Relaxed structures from a DFT study of Te on As's site at the As core of the 30° Shockley partial in GaAs (F-43m)

They can include metastable forms and reference structures, such as a clean host or a free molecule. Learned potentials proposed many of the starting structures, and made any amorphous part.

The defect in the dipole's cell (As287Ga288Te, charge -1), relaxed in r2SCAN:
576
Lattice="21.4436 -19.6645 0.9696 20.3312 19.6645 -0.8532 0 0 16.0337" pbc="T T T"
As 12.497 9.406 -0.362
Ga 28.733 10.252 -0.283
As 17.197 6.131 -0.186
As 24.159 6.129 -0.153
Ga 19.518 6.942 -0.152
Ga 26.464 6.949 -0.205
As 19.495 9.397 -0.164
As 26.436 9.403 -0.206
Ga 14.832 10.215 -0.235
Ga 21.812 10.213 -0.156
As 14.857 12.676 -0.206
Ga 17.258 3.676 -0.119
Ga 24.223 3.676 -0.1
As 21.819 12.668 -0.119
Ga 17.189 13.487 -0.131
Ga 24.133 13.489 -0.143
As 24.17 15.945 -0.07
As 17.251 15.942 -0.044
Ga 19.582 16.775 -0.014
Ga 15.109 0.409 0.07
Ga 26.863 -2.858 0.234
As 12.815 -0.428 0.163
Ga 12.949 -2.882 0.276
As 31.644 -3.586 0.393
Ga 10.693 -6.146 0.49
Ga 31.625 -6.068 0.493
As 10.663 -3.692 0.527
As 8.392 -6.973 0.605
Ga 6.155 -2.904 0.738
Ga 34 -2.808 0.861
As 6.303 -0.442 0.907
Ga 4.021 0.421 0.968
As 41.203 -0.426 1.11
Ga 38.921 0.413 1.166
As 4.235 2.879 1.205
As 34.159 -0.366 1.28
Ga 6.585 3.696 1.281
As 6.641 6.154 1.367
Ga 34.49 3.747 1.506
As 34.53 6.188 1.535
Ga 8.989 6.929 1.55
Ga 11.331 10.254 1.615
As 11.395 2.791 1.685
As 32.19 2.997 1.674
As 13.683 6.116 1.721
Ga 29.912 7.005 1.671
As 29.895 9.445 1.695
Ga 13.721 3.651 1.799
Ga 27.682 3.683 1.848
As 27.626 6.139 1.79
Ga 16.011 6.938 1.803
As 16.001 9.398 1.783
As 22.968 9.393 1.844
Ga 18.327 10.212 1.837
Ga 25.277 10.212 1.809
As 25.273 12.662 1.847
As 18.437 2.857 1.905
As 25.386 2.858 1.907
Ga 20.748 3.672 1.916
As 20.685 6.125 1.86
Ga 22.997 6.94 1.852
As 18.344 12.669 1.875
Ga 20.666 13.49 1.895
As 23.225 -0.42 2.042
As 30.043 -0.409 1.951
Ga 18.578 0.406 2.043
Ga 25.524 0.404 2.005
As 20.719 15.946 1.978
Ga 23.04 16.781 1.962
As 16.286 -0.418 2.079
Ga 11.54 0.356 2.134
As 18.728 -16.789 2.21
Ga 21.042 -15.958 2.179
As 21.048 -3.686 2.185
Ga 16.398 -2.87 2.202
Ga 23.359 -2.871 2.188
As 21.109 -13.503 2.252
Ga 16.501 -12.669 2.311
Ga 23.429 -12.683 2.264
As 16.507 -10.22 2.332
As 23.453 -10.227 2.289
Ga 18.815 -9.405 2.289
Ga 25.778 -9.415 2.332
As 18.794 -6.954 2.269
As 25.771 -6.958 2.304
Ga 14.156 -6.144 2.339
Ga 21.105 -6.138 2.254
As 14.103 -3.694 2.286
As 28.054 -3.68 2.281
Ga 30.374 -2.821 2.318
Ga 11.875 -9.417 2.446
Ga 28.096 -6.136 2.375
Ga 32.168 0.657 2.374
As 30.453 -10.257 2.479
As 11.857 -6.972 2.467
As 32.795 -6.934 2.533
Ga 7.246 -6.181 2.639
Ga 9.529 -2.855 2.594
As 7.259 -3.743 2.716
Ga 35.137 -6.15 2.756
As 35.19 -3.692 2.843
Ga 37.546 -2.891 2.939
Ga 7.491 0.411 2.922
As 2.855 -0.416 2.959
Ga 0.564 0.418 3.021
As 37.782 -0.438 3.151
Ga 35.502 0.364 3.247
As 9.63 -0.55 3.282
As 7.752 2.854 3.288
As 35.616 2.852 3.459
Ga 10.136 3.586 3.604
As 10.158 6.074 3.591
Ga 33.38 6.998 3.553
As 12.495 9.404 3.647
Ga 31.085 3.851 3.688
As 31.052 6.266 3.678
Ga 12.487 6.927 3.696
Ga 28.739 10.225 3.725
As 14.935 2.837 3.837
As 28.844 2.863 3.839
As 17.193 6.125 3.822
Ga 26.467 6.949 3.801
As 19.492 9.393 3.843
As 26.435 9.398 3.801
Ga 14.827 10.218 3.774
As 14.849 12.682 3.805
As 21.921 2.853 3.929
Ga 17.249 3.671 3.887
Ga 24.222 3.671 3.906
As 24.162 6.124 3.853
Ga 19.513 6.939 3.856
Ga 21.809 10.211 3.852
As 21.817 12.666 3.889
Ga 17.182 13.488 3.882
Ga 24.13 13.49 3.866
As 24.168 15.945 3.946
As 19.767 -0.417 4.048
Ga 22.061 0.401 4.033
Ga 28.916 0.382 3.976
As 17.237 15.944 3.975
Ga 19.567 16.777 3.996
As 12.85 -0.438 4.146
As 26.633 -0.422 4.052
Ga 15.129 0.387 4.085
As 22.186 -16.784 4.174
Ga 17.578 -15.965 4.232
Ga 24.518 -15.958 4.187
As 17.577 -3.69 4.204
As 24.536 -3.693 4.215
Ga 19.878 -2.868 4.176
Ga 26.852 -2.866 4.249
As 17.642 -13.507 4.297
As 24.588 -13.5 4.267
Ga 19.953 -12.685 4.264
Ga 26.921 -12.686 4.335
As 19.97 -10.229 4.289
Ga 15.35 -9.408 4.344
Ga 22.286 -9.411 4.289
As 15.329 -6.961 4.328
As 22.271 -6.957 4.267
Ga 17.632 -6.14 4.272
Ga 24.59 -6.146 4.292
Ga 12.949 -2.886 4.306
As 13.048 -10.23 4.423
As 26.952 -10.223 4.352
As 29.3 -6.934 4.406
As 31.659 -3.584 4.398
Ga 29.288 -9.409 4.457
Ga 10.715 -6.205 4.515
Ga 31.63 -6.067 4.499
As 10.685 -3.777 4.535
As 8.402 -7 4.616
Ga 6.144 -2.876 4.747
Ga 34.038 -2.846 4.854
As 6.265 -0.411 4.892
Ga 32.251 0.652 4.858
Ga 3.996 0.425 4.992
As 41.161 -0.421 5.122
Ga 38.87 0.413 5.199
As 4.226 2.881 5.22
As 34.37 -0.432 5.275
Ga 6.581 3.689 5.283
As 6.639 6.148 5.38
Ga 34.51 3.751 5.479
As 34.538 6.189 5.534
As 32.227 2.976 5.636
Ga 8.985 6.928 5.557
Ga 11.328 10.254 5.622
As 11.377 2.765 5.684
As 13.676 6.101 5.726
Ga 29.906 7.005 5.712
As 29.896 9.438 5.719
Ga 13.712 3.63 5.799
Ga 27.673 3.683 5.826
As 27.62 6.138 5.799
Ga 16.006 6.929 5.809
As 15.997 9.39 5.788
Ga 18.324 10.205 5.844
Ga 25.274 10.201 5.816
As 30.241 -0.351 5.947
As 18.445 2.855 5.908
As 25.379 2.855 5.916
Ga 20.753 3.672 5.922
As 20.686 6.124 5.865
Ga 22.997 6.937 5.857
As 22.964 9.388 5.851
As 25.264 12.649 5.854
As 18.341 12.661 5.88
Ga 20.661 13.484 5.901
Ga 18.622 0.407 6.044
Ga 25.489 0.402 6.04
As 20.707 15.94 5.982
Ga 23.021 16.779 5.965
As 16.347 -0.427 6.067
As 23.203 -0.424 6.063
As 18.715 -16.788 6.222
Ga 21.032 -15.957 6.19
As 21.046 -3.688 6.194
Ga 16.425 -2.879 6.207
Ga 23.355 -2.873 6.198
Ga 11.617 0.333 6.152
As 21.103 -13.501 6.262
Ga 16.506 -12.667 6.314
Ga 23.425 -12.68 6.272
As 16.508 -10.219 6.339
As 23.453 -10.222 6.297
Ga 18.816 -9.406 6.297
Ga 25.779 -9.408 6.344
As 18.794 -6.955 6.278
As 25.777 -6.948 6.313
Ga 14.176 -6.169 6.346
Ga 21.104 -6.14 6.263
As 14.139 -3.721 6.282
As 28.076 -3.659 6.286
Ga 30.401 -2.784 6.317
Ga 28.106 -6.122 6.382
As 30.451 -10.259 6.489
Ga 11.893 -9.473 6.453
As 11.895 -7.048 6.461
As 32.79 -6.934 6.544
Ga 7.236 -6.204 6.636
Ga 9.55 -3.027 6.6
As 7.235 -3.766 6.718
Ga 35.13 -6.149 6.775
As 35.173 -3.689 6.878
Ga 37.523 -2.878 6.957
As 2.81 -0.419 6.957
Ga 0.54 0.423 7.016
Ga 7.338 0.41 6.955
As 9.523 -0.631 7.217
As 37.696 -0.417 7.195
Ga 35.404 0.446 7.331
As 7.754 2.837 7.295
As 35.595 2.904 7.481
Ga 10.151 3.58 7.611
As 10.156 6.068 7.596
Ga 33.383 6.968 7.567
Ga 31.085 3.726 7.675
As 31.073 6.175 7.678
Ga 12.488 6.924 7.699
As 12.494 9.401 7.652
Ga 28.73 10.229 7.733
As 14.951 2.843 7.837
As 28.814 2.883 7.839
As 17.198 6.128 7.828
Ga 26.462 6.939 7.811
As 26.433 9.39 7.809
Ga 14.828 10.211 7.78
As 14.853 12.672 7.81
Ga 28.999 0.439 7.912
As 21.922 2.852 7.939
Ga 17.262 3.675 7.889
Ga 24.224 3.673 7.916
As 24.157 6.124 7.863
Ga 19.517 6.94 7.862
As 19.491 9.394 7.852
Ga 21.808 10.208 7.86
As 21.809 12.662 7.897
Ga 17.183 13.484 7.885
Ga 24.121 13.481 7.871
As 24.143 15.935 7.948
As 26.699 -0.41 8.032
Ga 15.207 0.4 8.05
As 17.24 15.939 7.972
Ga 19.567 16.774 8.001
As 12.957 -0.463 8.098
As 19.767 -0.419 8.07
Ga 22.054 0.401 8.056
As 22.18 -16.782 8.182
Ga 17.575 -15.957 8.247
Ga 24.511 -15.95 8.195
As 17.584 -3.696 8.219
As 24.542 -3.684 8.223
Ga 19.882 -2.871 8.189
As 17.638 -13.5 8.309
As 24.584 -13.495 8.277
Ga 19.949 -12.681 8.274
Ga 26.92 -12.692 8.346
As 19.969 -10.225 8.3
Ga 22.286 -9.408 8.298
As 15.334 -6.973 8.345
As 22.273 -6.953 8.276
Ga 17.635 -6.147 8.285
Ga 24.593 -6.139 8.3
Ga 12.993 -2.919 8.29
Ga 26.861 -2.858 8.251
As 13.05 -10.259 8.444
As 26.951 -10.227 8.362
Ga 15.35 -9.422 8.358
As 29.296 -6.935 8.416
As 31.643 -3.584 8.41
Ga 29.285 -9.41 8.466
Ga 10.74 -6.31 8.485
Ga 31.624 -6.067 8.509
As 10.763 -3.903 8.49
As 8.398 -7.002 8.618
Ga 6.113 -2.897 8.744
Ga 34 -2.806 8.878
As 6.139 -0.427 8.905
Ga 3.898 0.439 8.995
As 41.172 -0.426 9.122
Ga 38.899 0.414 9.18
As 4.217 2.884 9.228
As 34.163 -0.364 9.298
Ga 6.59 3.668 9.296
As 6.64 6.133 9.391
Ga 34.49 3.746 9.529
As 34.529 6.187 9.564
Ga 8.986 6.921 9.565
Ga 11.329 10.252 9.629
As 11.435 2.798 9.682
As 32.19 2.996 9.693
As 13.693 6.125 9.73
Ga 29.911 6.994 9.688
As 29.898 9.43 9.71
As 9.574 -0.633 9.785
Ga 13.751 3.665 9.803
As 27.624 6.133 9.807
Ga 16.02 6.943 9.817
As 16.002 9.4 9.798
Ga 25.277 10.207 9.822
As 18.445 2.858 9.916
As 25.384 2.855 9.925
Ga 20.753 3.674 9.93
Ga 27.681 3.678 9.866
As 20.687 6.126 9.874
Ga 22.998 6.939 9.868
As 22.967 9.392 9.859
Ga 18.328 10.212 9.854
As 18.339 12.668 9.891
As 25.271 12.657 9.856
Ga 20.659 13.486 9.911
As 30.044 -0.408 9.97
Ga 11.773 0.377 10.045
Ga 25.523 0.403 10.027
As 20.7 15.941 9.994
Ga 23.014 16.775 9.974
As 16.338 -0.424 10.079
As 23.224 -0.419 10.069
Ga 18.615 0.409 10.061
As 18.719 -16.787 10.228
Ga 21.03 -15.954 10.197
As 21.049 -3.686 10.208
Ga 16.429 -2.876 10.218
Ga 23.359 -2.87 10.208
As 21.102 -13.499 10.27
Ga 16.501 -12.67 10.332
Ga 23.422 -12.678 10.281
As 23.449 -10.223 10.306
Ga 18.815 -9.406 10.31
As 18.795 -6.954 10.294
As 25.769 -6.955 10.323
Ga 21.105 -6.138 10.275
As 14.142 -3.718 10.297
As 28.053 -3.678 10.299
Ga 30.373 -2.821 10.336
As 16.506 -10.221 10.356
Ga 25.775 -9.412 10.352
Ga 14.176 -6.169 10.355
Ga 28.095 -6.135 10.393
Ga 9.574 -3.02 10.427
Ga 32.17 0.656 10.393
As 30.451 -10.263 10.496
Ga 11.895 -9.477 10.47
As 11.896 -7.05 10.479
As 32.793 -6.935 10.549
Ga 7.244 -6.189 10.641
As 7.256 -3.744 10.704
Ga 35.135 -6.151 10.773
Ga 7.478 0.384 10.822
As 35.188 -3.693 10.861
Ga 37.543 -2.891 10.958
As 2.771 -0.423 10.975
Ga 0.504 0.423 11.043
As 37.781 -0.439 11.175
Ga 35.502 0.363 11.27
As 7.807 2.811 11.293
As 35.615 2.851 11.482
Ga 10.188 3.581 11.613
As 10.169 6.069 11.602
Ga 33.38 7.001 11.588
Ga 31.085 3.851 11.708
As 31.052 6.266 11.699
Ga 12.498 6.933 11.707
As 12.497 9.408 11.661
Ga 28.74 10.223 11.735
As 14.951 2.855 11.849
As 17.2 6.132 11.837
Ga 26.467 6.948 11.817
As 26.436 9.398 11.815
Ga 14.83 10.221 11.79
As 14.849 12.684 11.822
As 21.919 2.854 11.948
As 28.844 2.864 11.859
Ga 17.265 3.678 11.9
Ga 24.221 3.671 11.924
As 24.162 6.125 11.87
Ga 19.52 6.942 11.871
As 19.495 9.397 11.86
Ga 21.812 10.212 11.868
As 21.817 12.667 11.903
Ga 17.182 13.489 11.9
Ga 24.13 13.488 11.874
As 24.166 15.943 11.947
Ga 15.163 0.406 12.047
Ga 28.916 0.382 11.995
As 17.236 15.945 11.994
Ga 19.565 16.777 12.018
As 12.89 -0.443 12.096
As 19.758 -0.414 12.086
As 26.633 -0.421 12.073
Ga 22.055 0.403 12.061
As 22.174 -16.781 12.191
Ga 24.506 -15.949 12.203
As 17.578 -3.686 12.235
As 24.535 -3.691 12.235
Ga 19.879 -2.866 12.2
Ga 17.574 -15.965 12.253
As 17.641 -13.506 12.319
As 24.582 -13.494 12.285
Ga 19.951 -12.684 12.285
As 19.969 -10.228 12.31
Ga 22.285 -9.41 12.308
As 22.271 -6.956 12.287
Ga 17.632 -6.138 12.298
Ga 24.59 -6.143 12.311
Ga 12.975 -2.901 12.291
Ga 26.852 -2.865 12.268
Ga 26.919 -12.692 12.35
As 26.952 -10.227 12.368
Ga 15.35 -9.407 12.371
As 15.328 -6.959 12.361
As 29.3 -6.937 12.423
As 10.707 -3.793 12.445
As 31.658 -3.585 12.415
As 13.047 -10.226 12.473
Ga 29.287 -9.412 12.473
Ga 10.722 -6.228 12.468
Ga 31.63 -6.069 12.515
As 8.402 -6.999 12.619
Ga 6.139 -2.877 12.741
As 6.236 -0.403 12.844
Ga 34.037 -2.847 12.872
Ga 32.252 0.651 12.878
Ga 3.962 0.428 12.952
As 41.155 -0.423 13.162
Ga 38.867 0.412 13.229
As 4.229 2.878 13.223
As 34.371 -0.434 13.297
Ga 6.598 3.662 13.282
As 6.646 6.129 13.385
Ga 34.51 3.752 13.503
As 34.538 6.191 13.563
Ga 8.99 6.921 13.569
Ga 11.33 10.252 13.639
As 11.444 2.836 13.71
As 32.227 2.976 13.656
As 13.699 6.141 13.742
Ga 29.907 7.016 13.73
As 29.893 9.453 13.737
Te 9.483 -0.557 13.828
Ga 13.762 3.688 13.819
Ga 27.673 3.688 13.844
As 27.622 6.145 13.817
Ga 16.026 6.951 13.826
As 16.008 9.406 13.805
Ga 25.276 10.203 13.832
As 18.439 2.859 13.929
As 25.379 2.858 13.934
Ga 20.75 3.671 13.942
As 20.685 6.124 13.884
Ga 22.997 6.938 13.875
As 22.966 9.39 13.868
Ga 18.334 10.215 13.862
As 18.35 12.669 13.897
As 25.264 12.653 13.865
Ga 20.67 13.49 13.918
As 30.243 -0.351 13.965
As 20.723 15.945 13.998
Ga 23.042 16.782 13.979
As 16.276 -0.412 14.101
As 23.2 -0.422 14.087
Ga 11.853 0.443 14.114
Ga 18.576 0.408 14.071
Ga 25.487 0.405 14.06
As 18.714 -16.789 14.241
Ga 21.03 -15.958 14.209
As 21.044 -3.686 14.218
Ga 16.407 -2.864 14.228
Ga 23.354 -2.872 14.218
As 21.104 -13.502 14.281
Ga 16.506 -12.665 14.337
Ga 23.425 -12.68 14.292
As 23.454 -10.223 14.315
Ga 18.815 -9.404 14.318
As 18.793 -6.953 14.302
As 25.779 -6.948 14.329
Ga 21.103 -6.138 14.284
As 14.114 -3.696 14.309
As 28.077 -3.66 14.303
Ga 30.402 -2.784 14.335
As 16.508 -10.217 14.364
Ga 25.78 -9.407 14.359
Ga 14.157 -6.148 14.367
Ga 28.107 -6.122 14.399
As 30.452 -10.264 14.503
Ga 11.875 -9.412 14.485
As 11.854 -6.964 14.497
Ga 9.552 -3.086 14.5
As 32.791 -6.935 14.561
Ga 7.236 -6.205 14.645
As 7.232 -3.764 14.712
Ga 35.131 -6.149 14.793
As 35.175 -3.69 14.896
Ga 7.329 0.464 14.936
Ga 37.526 -2.88 14.977
As 2.865 -0.418 14.975
Ga 0.579 0.418 15.04
As 37.699 -0.42 15.223
As 7.774 2.862 15.316
Ga 35.407 0.443 15.353
As 35.599 2.9 15.499
Ga 10.176 3.589 15.647
As 10.161 6.075 15.612
Ga 33.375 6.992 15.584
Ga 31.086 3.732 15.692
As 31.072 6.184 15.695
Ga 12.493 6.93 15.722
Ga 29 0.442 15.927
As 14.941 2.857 15.866
As 28.815 2.886 15.855
As 26.702 -0.41 16.047
As 21.919 2.855 15.958
As 19.741 -0.416 16.088
Ga 22.037 0.402 16.072
As 22.191 -16.784 16.195
Ga 24.522 -15.956 16.208
As 17.566 -3.686 16.239
As 24.545 -3.685 16.239
Ga 19.869 -2.868 16.207
Ga 17.578 -15.959 16.266
As 17.641 -13.502 16.327
As 24.59 -13.5 16.291
Ga 19.952 -12.682 16.293
As 19.973 -10.226 16.317
Ga 22.288 -9.409 16.316
As 22.276 -6.954 16.293
Ga 17.624 -6.138 16.302
Ga 24.596 -6.14 16.316
Ga 26.925 -12.694 16.351
As 26.954 -10.229 16.372
Ga 15.343 -9.408 16.375
As 15.318 -6.957 16.364
As 29.297 -6.937 16.432
As 13.037 -10.225 16.464
Ga 29.288 -9.412 16.48
